Relaxed structures from a DFT study of these cases:
- tetrakis(dimethylamido)titanium adsorbed on a full inhibitor layer of bis(dimethylamino)dimethylsilane (bound by SiMe2(NMe2)2 + H* → SiC4H12N* + C2H7N; 2.1 per nm²) on amorphous SiO2 with 4.1 OH per nm²
- the reaction O-H* + Ti(NMe2)4 → O-Ti(NMe2)3* + HNMe2 (Ti(NMe2)4 = tetrakis(dimethylamido)titanium) at a full inhibitor layer of bis(dimethylamino)dimethylsilane (bound by SiMe2(NMe2)2 + H* → SiC4H12N* + C2H7N; 2.1 per nm²) on amorphous SiO2 with 4.1 OH per nm²
- the reaction O-[C4H12NSi]* + Ti(NMe2)4 → O-Ti(NMe2)3* + [C4H12NSi]NMe2 (Ti(NMe2)4 = tetrakis(dimethylamido)titanium) at a full inhibitor layer of bis(dimethylamino)dimethylsilane (bound by SiMe2(NMe2)2 + H* → SiC4H12N* + C2H7N; 2.1 per nm²) on amorphous SiO2 with 4.1 OH per nm²
- tetrakis(dimethylamido)titanium adsorbed on a full inhibitor layer of bis(dimethylamino)dimethylsilane (bound by SiMe2(NMe2)2 + H* → SiC4H12N* + C2H7N; 2.1 per nm²), less one molecule per cell, on amorphous SiO2 with 4.1 OH per nm²
- the reaction O-H* + Ti(NMe2)4 → O-Ti(NMe2)3* + HNMe2 (Ti(NMe2)4 = tetrakis(dimethylamido)titanium) at a full inhibitor layer of bis(dimethylamino)dimethylsilane (bound by SiMe2(NMe2)2 + H* → SiC4H12N* + C2H7N; 2.1 per nm²), less one molecule per cell, on amorphous SiO2 with 4.1 OH per nm²
- the reaction O-[C4H12NSi]* + Ti(NMe2)4 → O-Ti(NMe2)3* + [C4H12NSi]NMe2 (Ti(NMe2)4 = tetrakis(dimethylamido)titanium) at a full inhibitor layer of bis(dimethylamino)dimethylsilane (bound by SiMe2(NMe2)2 + H* → SiC4H12N* + C2H7N; 2.1 per nm²), less one molecule per cell, on amorphous SiO2 with 4.1 OH per nm²

They can include metastable forms and reference structures, such as a clean host or a free molecule. Learned potentials proposed many of the starting structures, and made any amorphous part.

A slab (C16H58N6O60Si31Ti), relaxed in r2SCAN+rVV10 with the first 34 atoms held:
172
Lattice="12.0481 0 0 -0.1842 12.0409 0 0 0 30" pbc="T T F"
H 6.495 8.504 6
H 1.397 2.37 6.221
H 5.891 4.253 6.189
H 11.44 11.547 6.236
O 0.269 11.591 6.618
O 0.771 2.226 6.933
O 8.161 3.645 7.092
H 10.633 4.226 7.212
Si 6.606 3.958 7.436
Si 6.571 8.685 7.449
Si 0.771 0.764 7.654
O 7.192 10.182 7.744
H 2.94 4.14 7.884
Si 9.444 3.98 8.027
O 5.941 2.668 8.148
O 7.549 7.546 8.092
O 5.076 8.57 8.086
O 2.237 0.405 8.21
O 6.488 5.182 8.481
O 9.145 0.083 8.704
O 11.695 0.874 8.784
O 9.067 5.368 8.81
O 3.884 10.753 8.875
O 9.703 2.679 8.951
Si 7.654 6.183 8.968
Si 7.948 10.878 9.001
Si 3.326 0.06 9.346
Si 10.2 1.178 9.301
Si 4.285 9.267 9.312
O 8.806 9.659 9.647
O 2.968 8.441 9.835
O 6.863 11.426 10.101
O 5.329 9.28 10.562
O 2.308 11.819 10.685
Si 3.014 4.305 9.344
O 2.971 5.896 9.517
O 4.473 1.169 9.665
Si 5.374 2.517 9.676
O 4.397 3.757 9.989
O 1.816 3.596 10.18
O 7.283 6.489 10.5
Si 2.822 7.04 10.622
O 6.551 2.621 10.822
O 10.354 1.068 10.898
Si 9.216 9.474 11.203
O 1.407 6.808 11.394
O 10.708 10.006 11.41
O 11.763 3.236 11.598
O 4.127 7.059 11.602
Si 1.332 3.325 11.706
O 9.026 7.963 11.716
Si 7.112 11.473 11.705
O 9.095 3.137 11.845
Si 10.509 2.288 11.949
Si 7.673 7.094 11.935
Si 4.978 8.417 11.928
O 7.984 0.837 12.043
Si 7.63 2.405 12.025
Si 2.024 0.311 12.135
O 8.18 10.338 12.098
O 2.02 1.942 12.238
O 0.321 11.872 12.319
O 6.418 7.967 12.522
O 1.718 4.582 12.687
Si 11.467 10.6 12.707
O 5.872 11.317 12.727
Si 1.183 6.124 12.873
O 4.004 9.277 12.886
O 7.991 5.907 12.954
O 0.403 9.393 13.144
H 5.136 5.603 13.221
O 2.77 11.649 13.259
O 10.767 1.747 13.433
O 7.177 2.736 13.544
H 9.411 3.902 13.589
O 11.78 6.068 13.593
O 1.966 7.21 13.825
O 10.354 11.153 13.763
H 5.16 3.983 13.907
Si 3.384 10.318 13.966
C 4.898 5.022 14.112
H 3.815 5.083 14.248
Si 1.152 8.559 14.316
H 7.937 10.205 14.322
Si 8.605 5.716 14.446
Si 5.979 11.291 14.383
Si 10.363 0.581 14.496
O 9.431 4.319 14.459
O 9.646 6.909 14.809
O 6.275 0.75 14.937
O 8.835 0.95 14.886
Si 7.473 1.842 14.913
O 2.277 9.569 14.891
O 7.151 10.292 14.872
O 4.572 10.75 14.954
Si 11.238 6.65 15.072
O -0.021 8.082 15.305
H 5.876 8.119 15.426
O 7.395 5.722 15.494
H 0.059 3.286 15.631
Si 5.753 5.688 15.608
O 11.359 0.475 15.728
H 4.211 7.615 15.712
H 4.14 3.278 15.867
H 1.565 2.448 15.994
C 5.248 7.429 15.995
O 7.443 2.728 16.235
H 1.455 4.207 16.154
C 0.918 3.273 16.303
H 6.746 3.425 16.406
O 11.5 5.748 16.353
H 1.822 6.18 16.541
H 11.482 0.955 16.595
H 10.146 3.829 16.556
H 8.449 8.104 16.721
C 4.369 3.604 16.881
N 5.506 4.514 16.886
H 2.457 7.807 16.851
H 5.362 7.69 17.051
H 10.227 9.789 17.086
H 3.473 4.063 17.308
C 2.157 6.861 17.319
H 2.005 0.899 17.426
H 4.61 2.711 17.471
H 8.596 6.536 17.499
C 9.851 3.71 17.592
C 8.793 7.601 17.633
H 0.799 11.519 17.617
H 9.431 2.712 17.739
H 9.042 4.418 17.797
H 3.066 6.445 17.785
N 10.195 7.838 17.875
C 10.496 9.239 18
C 1.243 0.443 18.06
N 0.042 1.288 18.138
Si 0.391 3.019 18.067
C 5.899 4.878 18.242
H 6.728 5.586 18.221
Ti 11.389 6.404 18.228
H 11.56 9.39 18.18
N 1.127 7.088 18.309
N 10.989 3.961 18.51
H 8.169 7.964 18.467
H 1.911 8.988 18.746
H 6.226 3.989 18.793
H 5.071 5.337 18.801
H 9.932 9.688 18.835
H 10.858 11.65 18.78
H 10.127 1.1 18.889
C 11.115 0.668 19.03
H 1.681 0.269 19.051
H 2.614 2.82 19.099
H 2.04 4.483 19.204
C 1.735 3.438 19.293
C 1.605 8.067 19.267
H 2.492 7.7 19.807
C 10.503 3.722 19.889
H 9.953 2.782 19.955
H 0.831 8.317 19.988
H 11.39 0.745 20.091
H 9.837 4.532 20.185
N 11.157 6.591 20.192
H 9.366 7.689 20.185
H 1.434 3.258 20.326
H 11.329 3.695 20.594
H 0.887 5.589 20.703
C 10.083 7.264 20.883
C 0.045 6.094 21.174
H 10.465 8.08 21.52
H 9.538 6.582 21.56
H 0.451 6.918 21.783
H 11.624 5.397 21.889

A slab (C10H40N4O60Si30Ti), relaxed in r2SCAN+rVV10 with the first 34 atoms held:
145
Lattice="12.0481 0 0 -0.1842 12.0409 0 0 0 30" pbc="T T F"
H 6.495 8.504 6
H 1.397 2.37 6.221
H 5.891 4.253 6.189
H 11.44 11.547 6.235
O 0.269 11.591 6.618
O 0.771 2.226 6.933
O 8.161 3.645 7.092
H 10.633 4.226 7.212
Si 6.606 3.958 7.436
Si 6.571 8.685 7.449
Si 0.771 0.764 7.654
O 7.192 10.182 7.744
H 2.94 4.14 7.884
Si 9.444 3.98 8.027
O 5.941 2.668 8.148
O 7.549 7.546 8.092
O 5.076 8.57 8.086
O 2.237 0.405 8.21
O 6.488 5.182 8.481
O 9.145 0.083 8.704
O 11.695 0.874 8.784
O 9.067 5.368 8.81
O 3.884 10.753 8.875
O 9.703 2.679 8.951
Si 7.654 6.183 8.968
Si 7.948 10.878 9.001
Si 3.326 0.06 9.346
Si 10.2 1.178 9.301
Si 4.285 9.267 9.312
O 8.806 9.659 9.647
O 2.968 8.441 9.835
O 6.863 11.426 10.101
O 5.329 9.28 10.562
O 2.308 11.819 10.685
Si 3.013 4.295 9.332
O 3 5.889 9.478
O 4.474 1.164 9.663
Si 5.368 2.516 9.669
O 4.384 3.746 9.992
O 1.801 3.588 10.149
O 7.31 6.467 10.516
Si 2.845 7.027 10.584
O 6.546 2.635 10.799
O 10.341 1.078 10.902
Si 9.198 9.488 11.216
O 1.408 6.803 11.305
O 10.675 10.04 11.48
O 11.745 3.24 11.575
O 4.137 7.037 11.58
Si 1.314 3.308 11.67
O 9.022 7.975 11.725
Si 7.09 11.48 11.708
Si 10.483 2.306 11.946
O 9.066 3.148 11.857
Si 4.977 8.402 11.92
O 7.954 0.85 12.031
Si 7.599 2.415 12.017
Si 7.682 7.09 11.954
Si 2.01 0.288 12.137
O 8.158 10.348 12.106
O 1.992 1.925 12.215
O 0.318 11.835 12.362
O 6.411 7.952 12.521
O 1.708 4.578 12.634
O 5.844 11.323 12.723
Si 1.172 6.121 12.767
Si 11.424 10.607 12.795
O 3.99 9.247 12.876
O 8.025 5.949 13.018
O 0.279 9.352 13.275
O 2.75 11.613 13.261
O 10.752 1.781 13.435
O 11.718 6.116 13.383
O 7.094 2.763 13.514
H 4.932 5.652 13.468
H 9.277 3.858 13.663
O 1.944 7.175 13.755
O 10.358 11.206 13.876
Si 3.365 10.278 13.963
H 5.119 4.021 14.102
Si 1.138 8.488 14.344
C 4.809 5.034 14.359
Si 5.934 11.309 14.383
Si 10.293 0.664 14.528
O 9.316 4.27 14.535
Si 8.576 5.716 14.53
H 7.965 10.349 14.474
H 3.739 5.019 14.588
H 0.995 3.23 14.748
O 8.721 0.954 14.777
O 6.171 0.781 14.912
Si 7.377 1.864 14.886
Si 11.31 6.495 14.947
O 2.27 9.504 14.885
O 7.105 10.329 14.903
O 4.546 10.718 14.95
H 1.465 1.542 14.983
O 9.72 6.794 14.96
C 1.508 2.546 15.425
O 0.062 7.868 15.381
H 2.564 2.836 15.472
H 5.537 8.156 15.528
O 7.361 5.863 15.558
Si 5.739 5.738 15.795
O 11.131 0.734 15.878
O 11.783 5.342 15.952
H 11.613 1.546 16.215
O 7.389 2.722 16.217
C 5.135 7.431 16.242
H 4.045 7.498 16.205
H 4.441 3.075 16.263
H 6.767 3.462 16.492
N 0.85 2.546 16.73
H 9.916 3.269 16.785
N 5.655 4.567 17.098
H 1.396 0.557 17.17
C 4.531 3.64 17.191
H 5.466 7.754 17.232
H 3.569 4.128 17.396
Ti 0.206 4.283 17.382
H 1.507 6.969 17.429
C 1.429 1.554 17.627
H 2.478 1.774 17.868
C 9.716 3.35 17.857
H 4.728 2.915 17.988
H 8.847 4.011 17.958
H 9.432 2.351 18.21
H 3.037 6.556 18.231
H 6.972 5.697 18.282
C 1.942 6.512 18.319
C 6.126 5.017 18.405
N 1.491 5.144 18.47
H 0.858 1.514 18.557
N 10.863 3.876 18.574
H 6.463 4.161 18.999
H 5.346 5.543 18.972
H 1.659 7.121 19.189
C 2.047 4.503 19.642
H 3.144 4.475 19.605
H 1.689 3.474 19.733
C 10.604 4.109 19.971
H 9.755 4.793 20.108
H 10.353 3.172 20.489
H 11.475 4.547 20.458
H 1.764 5.042 20.557
